Relaxed structures: I4/mmm Pa(112) on Fm-3m Cu(111)

2 cells of Pa(112) on 7 of Cu(111), with [1-31] along [2-31]; the film is strained by +4.7% and +4.6% in the plane and −6.7% along its normal. The learned potential PET-MAD placed the film on the substrate, for up to three pairs of terminations. DFT then relaxed up to 6 Å on each side of the interface, with the rest of the substrate held and the rest of the film rigid, and the same atoms of each slab alone.

The interface (Cu42Pa18), relaxed in r2SCAN+rVV10:
60
Lattice="-1.262 6.5574 0 -5.0479 -4.3716 0 0 0 35.84" pbc="T T F"
Cu -5.047 -1.462 6.708
Cu -2.523 -1.462 6.708
Cu -3.785 0.724 6.708
Cu -1.261 0.724 6.708
Cu -5.047 2.91 6.708
Cu -2.523 2.91 6.708
Cu -1.261 5.095 6.708
Cu -5.048 -2.92 8.736
Cu -3.786 -0.734 8.736
Cu -1.262 -0.734 8.736
Cu -5.048 1.452 8.736
Cu -2.524 1.452 8.736
Cu -3.786 3.638 8.736
Cu -1.262 3.638 8.736
Cu -3.781 -2.184 10.768
Cu -5.043 0.002 10.768
Cu -2.519 0.002 10.768
Cu -6.305 2.188 10.768
Cu -3.781 2.188 10.768
Cu -1.257 2.188 10.768
Cu -2.519 4.374 10.768
Cu -2.526 -1.438 12.809
Cu -1.246 0.75 12.81
Cu -5.072 2.893 12.8
Cu -2.513 2.907 12.805
Cu -1.26 5.084 12.811
Cu -5.018 -1.454 12.867
Cu -3.781 0.723 12.858
Cu -3.834 3.625 14.736
Cu -1.248 -0.672 14.805
Cu -5.074 1.419 14.885
Cu -2.474 1.432 14.879
Cu -1.243 3.618 14.875
Cu -5.028 -2.905 14.957
Cu -3.737 -0.734 15.028
Cu -2.687 4.44 16.635
Cu -3.738 2.229 16.731
Cu -5.095 0.001 17.046
Cu -0.094 -0.013 17.026
Cu -1.3 2.232 17.084
Cu -3.836 -2.247 17.161
Cu -2.579 0.031 17.34
Pa -4.53 1.91 19.207
Pa -2.157 4.328 19.175
Pa -3.954 -1.152 19.89
Pa -1.105 1.219 19.923
Pa -3.699 2.865 21.615
Pa -1.177 5.047 21.629
Pa -5.123 -2.19 22.819
Pa -2.602 -0.001 22.766
Pa -4.968 1.77 24.231
Pa -2.444 3.956 24.231
Pa -3.889 -1.016 25.673
Pa -1.365 1.17 25.673
Pa -3.771 2.879 26.805
Pa -1.247 5.065 26.805
Pa -4.86 -2.341 28.637
Pa -2.336 -0.155 28.637
Pa -5.03 1.056 29.204
Pa -2.506 3.241 29.204

The strained slab of I4/mmm Pa(112) alone (Pa18), relaxed in r2SCAN+rVV10:
18
Lattice="-1.262 6.5574 0 -5.0479 -4.3716 0 0 0 23.04" pbc="T T F"
Pa -4.412 1.754 6.363
Pa -1.861 3.935 6.365
Pa -3.485 -1.255 7.258
Pa -0.98 0.936 7.259
Pa -5.929 0.437 8.791
Pa -3.419 2.632 8.786
Pa -2.233 -0.174 10.046
Pa -4.757 -2.367 10.055
Pa -4.639 1.551 11.415
Pa -2.115 3.737 11.415
Pa -3.561 -1.235 12.857
Pa -1.037 0.951 12.857
Pa -5.967 0.474 13.989
Pa -3.443 2.66 13.989
Pa -4.532 -2.56 15.82
Pa -2.008 -0.374 15.82
Pa -4.701 0.837 16.387
Pa -2.177 3.023 16.387
